Relaxed structures: I41/amd Sn(100) on P63/mcm Zr5Ge3(10-10)

5 cells of Sn(100) on 2 of Zr5Ge3(10-10), with [010] along [0001]; the film is strained by +1.2% and −4.2% in the plane and +1.8% along its normal. The learned potential PET-MAD placed the film on the substrate, for up to three pairs of terminations. DFT then relaxed up to 6 Å on each side of the interface, with the rest of the substrate held and the rest of the film rigid, and the same atoms of each slab alone.

The interface (Ge24Sn40Zr40), relaxed in r2SCAN+rVV10:
104
Lattice="5.5944 0 0 0 16.1231 0 0 0 38.4" pbc="T T F"
Ge 4.195 3.056 7.544
Ge 1.401 5.006 7.543
Ge 4.195 11.118 7.544
Ge 1.401 13.067 7.543
Zr 1.394 2.218 7.576
Zr 4.193 5.842 7.578
Zr 1.394 10.279 7.576
Zr 4.193 13.904 7.578
Zr 4.196 0.999 9.266
Zr 1.398 7.061 9.267
Zr 4.196 9.061 9.266
Zr 1.398 15.123 9.267
Zr 0 4.031 9.87
Zr 2.797 4.029 9.871
Zr 0 12.093 9.87
Zr 2.797 12.091 9.871
Ge 1.399 1.563 10.205
Ge 4.197 6.497 10.205
Ge 1.399 9.625 10.205
Ge 4.197 14.558 10.205
Ge 4.197 2.457 11.782
Ge 1.401 5.602 11.784
Ge 4.197 10.519 11.782
Ge 1.401 13.664 11.784
Zr 0 0 12.165
Zr 2.797 0 12.165
Zr 0 8.062 12.165
Zr 2.797 8.062 12.165
Zr 1.399 3.007 12.719
Zr 4.196 5.054 12.719
Zr 1.399 11.069 12.719
Zr 4.196 13.116 12.719
Ge 1.399 0.904 14.492
Zr 4.196 1.984 14.492
Zr 1.399 6.078 14.492
Ge 4.196 7.157 14.492
Ge 1.399 8.966 14.492
Zr 4.196 10.045 14.492
Zr 1.399 14.14 14.492
Ge 4.196 15.219 14.492
Zr 1.353 3.019 16.242
Zr 4.149 5.042 16.242
Zr 1.44 11.081 16.238
Zr 4.238 13.103 16.238
Zr 2.795 0.001 16.795
Zr 5.593 8.062 16.795
Zr 5.592 -0.001 16.853
Zr 2.796 8.061 16.853
Ge 4.123 2.484 17.199
Ge 1.323 5.577 17.199
Ge 4.266 10.546 17.196
Ge 1.469 13.638 17.196
Ge 1.427 1.593 18.73
Ge 4.228 6.467 18.73
Ge 1.364 9.657 18.728
Ge 4.158 14.527 18.727
Zr 5.486 3.953 19.232
Zr 2.69 4.107 19.219
Zr 2.897 12.013 19.224
Zr 0.099 12.171 19.221
Zr 4.157 1.021 19.643
Zr 1.362 7.039 19.644
Zr 4.229 9.088 19.64
Zr 1.429 15.096 19.641
Sn 0.438 1.742 21.807
Sn 3.249 6.311 21.798
Sn 2.357 9.777 21.812
Sn 5.145 14.402 21.807
Sn 3.271 3.043 21.892
Sn 0.486 5.018 21.898
Sn 5.106 11.123 21.892
Sn 2.301 13.06 21.893
Sn 5.586 8.068 22.094
Sn 2.784 16.12 22.094
Sn 0.093 1.654 24.815
Sn 2.973 3.199 24.819
Sn 0.175 4.862 24.82
Sn 2.893 6.406 24.813
Sn 2.711 9.606 24.818
Sn 5.382 11.366 24.815
Sn 2.585 12.819 24.815
Sn 5.505 14.576 24.816
Sn 5.567 8.13 24.91
Sn 2.768 16.051 24.911
Sn 2.797 0.151 27.826
Sn 0.001 1.459 27.826
Sn 2.797 3.376 27.826
Sn 0.001 4.684 27.826
Sn 2.797 6.6 27.826
Sn 0.001 7.908 27.826
Sn 2.797 9.825 27.826
Sn 0.001 11.133 27.826
Sn 2.797 13.049 27.826
Sn 0.001 14.357 27.826
Sn 0 1.731 30.797
Sn 2.799 3.108 30.795
Sn 0 4.956 30.797
Sn 2.799 6.333 30.795
Sn 0 8.18 30.797
Sn 2.799 9.558 30.795
Sn 0 11.405 30.797
Sn 2.799 12.782 30.795
Sn 0 14.63 30.797
Sn 2.799 16.007 30.795

The strained slab of I41/amd Sn(100) alone (Sn40), relaxed in r2SCAN+rVV10:
40
Lattice="5.5944 0 0 0 16.1231 0 0 0 22.4" pbc="T T F"
Sn 2.766 0.042 6.798
Sn 5.563 1.598 6.798
Sn 2.766 3.267 6.799
Sn 5.563 4.822 6.797
Sn 2.766 6.492 6.799
Sn 5.563 8.047 6.798
Sn 2.766 9.716 6.8
Sn 5.563 11.272 6.797
Sn 2.766 12.941 6.798
Sn 5.563 14.496 6.799
Sn 5.563 1.689 9.722
Sn 2.766 3.175 9.723
Sn 5.563 4.914 9.721
Sn 2.766 6.4 9.722
Sn 5.563 8.138 9.722
Sn 2.766 9.624 9.723
Sn 5.563 11.363 9.721
Sn 2.766 12.849 9.722
Sn 5.563 14.588 9.722
Sn 2.766 16.074 9.721
Sn 2.766 0.164 12.689
Sn 5.564 1.472 12.688
Sn 2.766 3.389 12.689
Sn 5.564 4.697 12.688
Sn 2.766 6.613 12.689
Sn 5.564 7.921 12.688
Sn 2.766 9.838 12.689
Sn 5.564 11.146 12.688
Sn 2.766 13.062 12.689
Sn 5.564 14.37 12.688
Sn 5.563 1.744 15.659
Sn 2.768 3.122 15.658
Sn 5.563 4.969 15.659
Sn 2.768 6.346 15.658
Sn 5.563 8.193 15.659
Sn 2.768 9.571 15.658
Sn 5.563 11.418 15.659
Sn 2.768 12.795 15.658
Sn 5.563 14.643 15.659
Sn 2.768 16.02 15.658

The interface (Ge24Sn40Zr40), relaxed in r2SCAN+rVV10:
104
Lattice="5.5944 0 0 0 16.1231 0 0 0 38.4" pbc="T T F"
Ge 4.195 2.456 7.4
Ge 1.397 5.614 7.4
Ge 4.195 10.518 7.4
Ge 1.397 13.675 7.4
Zr 0 0.009 7.75
Zr 0 8.07 7.75
Zr 2.799 0.002 7.75
Zr 2.799 8.063 7.75
Zr 1.401 3.02 8.266
Zr 4.196 5.054 8.254
Zr 1.401 11.081 8.266
Zr 4.196 13.116 8.254
Ge 1.399 0.918 10.065
Zr 4.194 2.017 10.11
Zr 1.397 6.045 10.109
Ge 4.197 7.144 10.063
Ge 1.399 8.98 10.065
Zr 4.194 10.079 10.11
Zr 1.397 14.106 10.109
Ge 4.197 15.206 10.063
Zr 1.397 3.014 11.847
Zr 4.194 5.05 11.846
Zr 1.397 11.075 11.847
Zr 4.194 13.111 11.846
Zr 0 0 12.411
Zr 2.797 0 12.411
Zr 0 8.062 12.411
Zr 2.797 8.062 12.411
Ge 4.196 2.468 12.791
Ge 1.399 5.594 12.791
Ge 4.196 10.529 12.791
Ge 1.399 13.656 12.791
Ge 1.399 1.563 14.358
Ge 4.196 6.498 14.358
Ge 1.399 9.625 14.358
Ge 4.196 14.56 14.358
Zr 0 4.031 14.738
Zr 2.797 4.031 14.738
Zr 0 12.092 14.738
Zr 2.797 12.092 14.738
Zr 4.196 1.026 15.315
Zr 1.399 7.032 15.306
Zr 4.196 9.091 15.307
Zr 1.399 15.097 15.314
Zr 1.399 2.019 17.04
Zr 4.196 5.94 17.008
Zr 1.399 10.185 17.008
Zr 4.196 14.105 17.04
Ge 4.196 3.102 17.14
Ge 1.399 4.865 17.084
Ge 4.196 11.26 17.085
Ge 1.399 13.022 17.139
Zr 1.398 7.052 18.648
Zr 4.195 9.076 18.65
Zr 4.195 1.079 19.008
Zr 1.398 15.049 19.002
Zr 0.006 4.103 19.538
Zr 2.791 4.102 19.538
Zr 2.804 12.024 19.538
Zr 5.589 12.026 19.538
Ge 4.195 6.602 19.578
Ge 1.398 9.525 19.578
Ge 1.398 1.577 19.669
Ge 4.195 14.551 19.669
Sn 1.399 6.626 21.597
Sn 4.196 9.505 21.599
Sn 4.196 2.564 21.867
Sn 1.399 13.569 21.864
Sn 1.399 0.428 22.186
Sn 1.399 3.615 22.24
Sn 4.196 5.703 22.172
Sn 1.399 10.429 22.173
Sn 4.196 12.518 22.239
Sn 4.196 15.704 22.186
Sn 4.195 2.3 24.98
Sn 1.398 7.393 25.004
Sn 4.195 8.752 25.003
Sn 1.398 13.844 24.98
Sn 1.398 4.19 25.074
Sn 4.195 5.503 25.113
Sn 1.398 10.644 25.112
Sn 4.195 11.956 25.076
Sn 1.398 0.924 25.171
Sn 4.195 15.22 25.171
Sn 1.399 0.663 28.06
Sn 4.195 2.579 28.061
Sn 1.399 3.887 28.06
Sn 4.195 5.804 28.061
Sn 1.399 7.112 28.06
Sn 4.195 9.029 28.061
Sn 1.399 10.337 28.06
Sn 4.195 12.253 28.061
Sn 1.399 13.561 28.06
Sn 4.195 15.478 28.061
Sn 1.398 0.935 31.032
Sn 4.196 2.312 31.03
Sn 1.398 4.16 31.032
Sn 4.196 5.537 31.03
Sn 1.398 7.384 31.032
Sn 4.196 8.762 31.03
Sn 1.398 10.609 31.032
Sn 4.196 11.986 31.03
Sn 1.398 13.834 31.032
Sn 4.196 15.211 31.03

The interface (Ge24Sn40Zr40), relaxed in r2SCAN+rVV10:
104
Lattice="5.5944 0 0 0 16.1231 0 0 0 38.4" pbc="T T F"
Zr 4.196 1.087 7.54
Zr 1.399 6.982 7.539
Zr 4.196 9.148 7.54
Zr 1.399 15.044 7.539
Zr 2.801 4.033 7.937
Zr 5.593 4.032 7.936
Zr 2.801 12.095 7.937
Zr 5.593 12.094 7.936
Ge 1.402 1.574 8.195
Ge 4.201 6.493 8.2
Ge 1.402 9.635 8.195
Ge 4.201 14.554 8.2
Ge 4.196 2.502 9.924
Ge 1.4 5.562 9.925
Ge 4.196 10.564 9.924
Ge 1.4 13.623 9.925
Zr 0 0.003 10.223
Zr 2.797 0.001 10.224
Zr 0 8.065 10.223
Zr 2.797 8.062 10.224
Zr 1.398 2.999 10.831
Zr 4.195 5.065 10.832
Zr 1.398 11.06 10.831
Zr 4.195 13.126 10.832
Ge 1.399 0.904 12.586
Zr 4.196 1.984 12.586
Zr 1.399 6.078 12.586
Ge 4.196 7.157 12.586
Ge 1.399 8.966 12.586
Zr 4.196 10.045 12.586
Zr 1.399 14.14 12.586
Ge 4.196 15.219 12.586
Zr 1.399 3.007 14.359
Zr 4.196 5.054 14.359
Zr 1.399 11.069 14.359
Zr 4.196 13.116 14.359
Zr 0.003 0.001 14.903
Zr 2.797 8.062 14.908
Zr 5.593 8.055 14.944
Zr 2.801 16.116 14.941
Ge 4.17 2.467 15.274
Ge 1.373 5.6 15.292
Ge 4.225 10.527 15.278
Ge 1.425 13.662 15.29
Ge 1.335 1.561 16.878
Ge 4.116 6.486 16.886
Ge 1.467 9.622 16.885
Ge 4.284 14.549 16.877
Zr 2.703 4.011 17.227
Zr 5.499 4.03 17.232
Zr 0.098 12.075 17.229
Zr 2.896 12.097 17.226
Zr 4.132 1.006 17.748
Zr 1.324 7.05 17.816
Zr 4.264 9.069 17.761
Zr 1.484 15.115 17.81
Ge 4.059 3.079 19.486
Ge 1.173 4.96 19.484
Ge 4.328 11.151 19.484
Ge 1.643 13.037 19.485
Zr 1.162 2.115 19.621
Zr 3.899 5.9 19.628
Zr 1.625 10.202 19.626
Zr 4.519 13.983 19.616
Sn 3.124 0.243 20.538
Sn 5.317 8.271 20.541
Sn 2.409 7.554 21.706
Sn 0.453 15.579 21.707
Sn 2.406 3.886 21.887
Sn 0.368 11.951 21.9
Sn 5.439 5.632 22.145
Sn 2.98 13.713 22.12
Sn 5.11 2.281 22.199
Sn 3.285 10.386 22.179
Sn 2.718 7.583 24.774
Sn 0.092 15.759 24.756
Sn 2.766 4.338 24.908
Sn 0.086 12.515 24.918
Sn 2.863 1.109 24.952
Sn 0.001 2.906 25.018
Sn 5.495 6.139 24.99
Sn 5.565 9.301 24.963
Sn 2.787 10.801 25.02
Sn 2.919 14.012 24.99
Sn 2.81 1.292 27.93
Sn 0.014 2.6 27.929
Sn 2.81 4.516 27.93
Sn 0.014 5.824 27.929
Sn 2.81 7.741 27.93
Sn 0.014 9.049 27.929
Sn 2.81 10.966 27.93
Sn 0.014 12.274 27.929
Sn 2.81 14.19 27.93
Sn 0.014 15.498 27.929
Sn 2.811 1.025 30.899
Sn 0.013 2.872 30.9
Sn 2.811 4.249 30.899
Sn 0.013 6.097 30.9
Sn 2.811 7.474 30.899
Sn 0.013 9.321 30.9
Sn 2.811 10.699 30.899
Sn 0.013 12.546 30.9
Sn 2.811 13.923 30.899
Sn 0.013 15.77 30.9
